Relaxed point defects in In3AlP4 (P-43m)

Each is one defect in a periodic cell, named by the atoms that it adds and removes. Nearby atoms may have rearranged, and its site needn't be the most stable one. Unless it was free, the lattice is the bulk crystal's, which may come from another functional.

Ge in place of one P atom (Al6GeIn18P23, charge +1, atomic moments summing to 1.1 μB), relaxed in r2SCAN:
48
Lattice="-5.7932 -5.7932 5.7932 -5.7932 5.7932 5.7932 -5.7932 0 -11.5864" pbc="T T T"
P -7.18 1.375 -7.191
In -8.594 -2.806 -5.809
Al -5.785 0.032 -5.799
In -8.709 2.901 -5.8
Ge -10.278 -4.479 -4.485
P -7.134 -1.342 -4.385
P -10.2 1.382 -4.409
P -4.42 1.412 -4.424
In -14.487 -0.012 -2.884
In -8.679 0.027 -2.893
In -2.935 -0.007 -2.935
In -11.59 2.901 -2.92
In -11.589 -2.803 -2.805
P -4.408 -1.379 -1.385
P -12.964 1.377 -1.378
P -7.166 1.396 -1.385
P -10.224 4.423 -1.393
P -10.167 -1.337 -1.34
In -8.669 -2.883 0.025
Al -11.572 0.03 0.022
Al -5.794 -0.006 -0.011
In -8.679 2.899 -0.009
P -12.971 -1.372 1.366
P -7.156 -1.378 1.394
P -10.188 1.4 1.393
P -4.41 1.363 1.372
P -7.186 4.409 1.376
In -11.581 -2.881 2.908
In -5.794 -2.917 2.895
In -8.682 -0.007 2.898
In -2.898 -0.013 2.879
In -11.561 2.901 2.902
In -5.813 2.859 2.856
In -14.392 -0.004 2.984
P -7.222 -4.42 4.36
P -10.196 -1.379 4.417
P -4.428 -1.39 4.422
P -7.179 1.376 4.406
P -4.427 4.362 4.362
P -12.924 1.412 4.453
Al -5.909 5.682 5.674
In -8.694 -2.918 5.786
Al -11.572 -0.016 5.815
Al -5.797 0.015 5.796
In -8.724 2.859 5.774
P -7.168 -1.391 7.163
P -10.199 1.366 7.189
P -7.224 4.363 7.162

Ge in place of one P atom (Al6GeIn18P23, charge +3, atomic moments summing to 1 μB), loosely relaxed in r2SCAN:
48
Lattice="-5.7932 -5.7932 5.7932 -5.7932 5.7932 5.7932 -5.7932 0 -11.5864" pbc="T T T"
P -7.202 1.345 -7.205
In -8.53 -2.793 -5.963
Al -11.584 0.025 -5.761
Al -5.788 0.016 -5.799
In -8.655 2.859 -5.729
P -7.154 -1.38 -4.413
P -10.187 1.374 -4.399
P -4.448 1.412 -4.444
In -3.016 -0.014 -2.951
In -5.774 -2.881 -2.887
In -8.639 0.029 -2.91
In -11.522 2.93 -2.928
In -11.825 -2.614 -2.613
P -4.445 -1.357 -1.351
P -10.112 -1.341 -1.352
P -12.876 1.36 -1.431
P -7.163 1.408 -1.385
P -10.201 4.422 -1.376
P -15.929 -1.178 -1.156
Al -0.524 -0.186 -0.175
In -8.663 -2.912 0.031
Al -11.508 0.039 0.027
Al -5.831 0.026 0.027
In -8.666 2.889 0.013
Ge -15.684 0.701 0.685
P -12.868 -1.415 1.35
P -7.179 -1.377 1.399
P -10.172 1.416 1.418
P -4.46 1.432 1.438
P -7.198 4.451 1.406
P -1.53 -1.461 1.461
In -11.528 -2.893 2.949
In -5.825 -2.897 2.9
In -8.66 0.017 2.907
In -2.996 0.012 2.909
In -5.886 2.927 2.928
In -14.323 -0.144 2.984
P -7.334 -4.359 4.341
P -4.47 -1.399 4.441
P -10.198 -1.33 4.428
P -12.958 1.408 4.409
P -7.18 1.411 4.474
In -8.777 -2.89 5.811
Al -11.606 0.002 5.8
In -8.802 2.847 5.793
P -7.198 -1.397 7.149
P -10.262 1.365 7.211
In -8.675 0.057 8.66

Ge in place of one P atom (Al6GeIn18P23, charge +2, atomic moments summing to 0.6 μB), loosely relaxed in r2SCAN:
48
Lattice="-5.7932 -5.7932 5.7932 -5.7932 5.7932 5.7932 -5.7932 0 -11.5864" pbc="T T T"
P -7.207 1.374 -7.165
P -10.225 -1.43 -7.133
In -8.527 -2.828 -5.818
Al -11.589 0.001 -5.773
Al -5.798 0.054 -5.788
In -8.738 2.9 -5.8
Ge -10.375 -4.432 -4.543
P -12.956 -1.415 -4.417
P -7.126 -1.344 -4.377
P -10.198 1.373 -4.405
P -4.421 1.425 -4.426
In -14.483 -0.023 -2.886
In -8.68 0.025 -2.89
In -2.948 -0.009 -2.942
In -11.588 2.899 -2.945
In -11.594 -2.828 -2.766
P -4.403 -1.37 -1.377
P -12.941 1.369 -1.398
P -7.169 1.404 -1.392
P -10.25 4.466 -1.425
P -10.163 -1.344 -1.34
In -8.666 -2.866 0.04
Al -11.55 0.041 0.006
Al -5.8 -0.003 -0.009
In -8.675 2.919 -0.023
P -12.98 -1.35 1.334
P -7.151 -1.371 1.405
P -10.186 1.413 1.385
P -4.417 1.352 1.383
P -7.186 4.421 1.37
In -5.827 2.848 2.848
In -11.587 -2.869 2.909
In -5.797 -2.924 2.891
In -8.681 0.004 2.898
In -2.904 -0.023 2.893
In -11.538 2.913 2.904
In -14.302 -0.042 3.043
P -4.432 4.353 4.345
P -7.227 -4.417 4.358
P -10.195 -1.375 4.418
P -7.171 1.366 4.417
P -12.905 1.441 4.469
Al -5.939 5.639 5.628
In -8.706 -2.926 5.793
Al -11.556 -0.013 5.823
In -8.723 2.852 5.768
P -10.186 1.368 7.195
P -7.23 4.365 7.166

Ge in place of one P atom (Al12GeIn36P47, charge -1), relaxed in r2SCAN:
96
Lattice="5.7932 11.5864 5.7932 5.7932 5.7932 -11.5864 -5.7932 11.5864 -5.7932" pbc="T T T"
In 0 14.493 -14.482
In 2.882 17.408 -14.494
P 1.389 15.988 -12.959
In 2.91 8.689 -11.585
Al 5.784 11.568 -11.594
In 2.889 14.474 -11.593
Al -0.008 17.368 -11.596
In 2.891 20.275 -11.606
P 4.393 10.22 -10.194
P 1.376 12.967 -10.217
P -1.388 15.996 -10.205
P 4.408 15.989 -10.207
P 1.374 18.762 -10.215
P 4.402 21.791 -10.207
In 2.909 5.801 -8.688
In 5.807 8.682 -8.692
In -2.897 11.594 -8.677
In 2.882 11.59 -8.698
In -0.001 14.474 -8.705
In 5.785 14.471 -8.691
In 2.899 17.387 -8.702
In 5.793 20.276 -8.697
In 2.893 23.179 -8.693
P 4.396 7.183 -7.153
P 1.379 10.203 -7.181
P 7.16 10.225 -7.159
P -1.361 12.976 -7.19
P 4.4 12.965 -7.169
P 1.385 15.998 -7.198
P 7.172 15.989 -7.185
P 4.418 18.76 -7.178
P 1.381 21.791 -7.181
P 7.175 21.787 -7.183
P 4.412 24.55 -7.176
In -2.896 8.701 -5.792
In 2.88 8.682 -5.794
Al -0.012 11.575 -5.799
Al 5.779 11.581 -5.783
In -2.901 14.475 -5.781
In 2.887 14.484 -5.796
In 8.667 14.455 -5.795
Al 0.008 17.374 -5.807
Al 5.796 17.37 -5.796
In 2.903 20.279 -5.798
Al 5.794 23.166 -5.797
P 1.369 7.175 -4.417
P -1.375 10.196 -4.402
P 4.388 10.205 -4.406
Ge -4.446 12.951 -4.445
P 1.37 12.969 -4.419
P 7.149 12.963 -4.405
P -1.368 16.017 -4.427
P 4.405 15.998 -4.411
P 10.165 15.963 -4.421
P 1.388 18.756 -4.438
P 7.173 18.76 -4.418
P 4.408 21.794 -4.412
In 0 2.895 -2.883
In -2.901 5.799 -2.9
In 2.887 5.798 -2.91
In -0.008 8.681 -2.904
In 5.789 8.691 -2.905
In 2.883 11.595 -2.893
In -0.021 14.481 -2.901
In 5.789 14.486 -2.889
In 2.891 17.386 -2.899
In -0.002 20.248 -2.919
In 5.791 20.271 -2.899
P 1.39 4.428 -1.4
P -1.382 7.172 -1.382
P 4.416 7.172 -1.393
P 1.378 10.196 -1.385
P -1.369 12.958 -1.368
P 4.409 12.967 -1.375
P 1.377 15.998 -1.39
P 7.173 16.001 -1.385
P -1.39 18.75 -1.39
P 4.409 18.757 -1.381
P 1.371 21.756 -1.421
In 2.894 8.678 -0.007
Al -0.004 11.579 -0.002
Al 5.789 11.577 0.003
In 2.888 14.483 0
In 8.687 14.479 -0.002
Al -0.004 17.376 -0.002
Al 5.788 17.373 0.002
P 1.371 7.17 1.371
P 4.4 10.196 1.379
P 1.369 12.964 1.369
P 7.168 12.967 1.379
P 4.403 15.993 1.382
P 1.375 18.765 1.375
In 2.887 5.778 2.888
In 2.881 11.593 2.882
P 4.387 12.956 4.388
Al 5.751 11.532 5.753

Ge in place of one P atom (Al12GeIn36P47, atomic moments summing to 0.6 μB), loosely relaxed in r2SCAN:
96
Lattice="5.7932 11.5864 5.7932 5.7932 5.7932 -11.5864 -5.7932 11.5864 -5.7932" pbc="T T T"
Ge 1.347 18.675 -16.004
In 0.01 14.481 -14.479
In 2.901 23.182 -14.467
P 1.403 15.976 -12.959
Al 5.79 11.588 -11.583
In 2.896 14.47 -11.575
Al 0.02 17.368 -11.598
In 2.905 20.258 -11.593
P 4.392 10.227 -10.212
P 1.368 12.957 -10.193
P -1.377 15.987 -10.207
P 4.413 15.982 -10.196
P 1.386 18.752 -10.206
P 4.409 21.781 -10.204
In 2.912 5.794 -8.695
In 5.832 8.77 -8.711
In 2.89 11.59 -8.679
In -0.008 14.478 -8.68
In 5.794 14.468 -8.682
In 2.903 17.373 -8.691
In 0.009 20.262 -8.686
In 5.793 20.267 -8.689
In 2.901 23.167 -8.688
P 4.449 7.179 -7.199
P 1.388 10.193 -7.172
P 4.416 12.957 -7.165
P 1.389 15.983 -7.175
P 7.178 15.982 -7.177
P 4.42 18.748 -7.171
P 1.389 21.78 -7.174
P 7.178 21.783 -7.179
P 4.42 24.543 -7.175
P 7.188 10.23 -7.144
P -1.398 12.955 -7.14
In -2.885 8.681 -5.788
In 2.917 8.678 -5.803
Al 0.01 11.561 -5.776
Al 5.79 11.58 -5.771
In 8.672 14.45 -5.792
In 2.902 14.472 -5.784
In -2.865 14.561 -5.773
Al 0.027 17.373 -5.792
Al 5.801 17.361 -5.791
In 2.914 20.273 -5.793
In 8.697 20.265 -5.795
Al 5.795 23.157 -5.792
In 2.904 26.054 -5.794
P 1.403 7.154 -4.415
P -1.347 10.165 -4.399
P 4.411 10.19 -4.399
P 1.386 12.959 -4.404
P 7.162 12.957 -4.395
P -1.346 16.02 -4.381
P 4.416 15.988 -4.405
P 10.174 15.955 -4.414
P 1.405 18.748 -4.422
P 7.179 18.754 -4.415
P 4.417 21.785 -4.399
In -2.896 5.791 -2.894
In 2.917 5.789 -2.899
In 0.025 8.662 -2.89
In -2.844 11.58 -2.894
In 2.901 11.58 -2.884
In 0.011 14.465 -2.873
In 5.799 14.481 -2.882
In 2.909 17.375 -2.888
In 0.003 20.237 -2.916
In 5.799 20.261 -2.891
In 2.891 23.165 -2.89
P 1.38 4.417 -1.386
P -1.38 7.17 -1.379
P 4.425 7.158 -1.372
P 1.395 10.187 -1.376
P -1.349 12.946 -1.352
P 4.421 12.96 -1.37
P 1.396 15.993 -1.376
P 7.193 15.993 -1.382
P 4.427 18.745 -1.371
P -1.372 18.754 -1.372
P 1.386 21.741 -1.418
In 2.908 8.674 0.006
Al 0.015 11.564 0.015
Al 5.798 11.567 0.005
In 2.906 14.476 0.009
Al 0.006 17.365 0.006
Al 5.805 17.357 0.008
P 1.385 7.166 1.386
P 4.414 10.189 1.386
P 1.38 12.962 1.377
P 7.178 12.959 1.382
P 4.418 15.988 1.395
P 1.384 18.755 1.381
In 2.881 11.575 2.882
In 5.799 14.463 2.907
P 4.386 12.95 4.384
Al 5.735 11.501 5.721
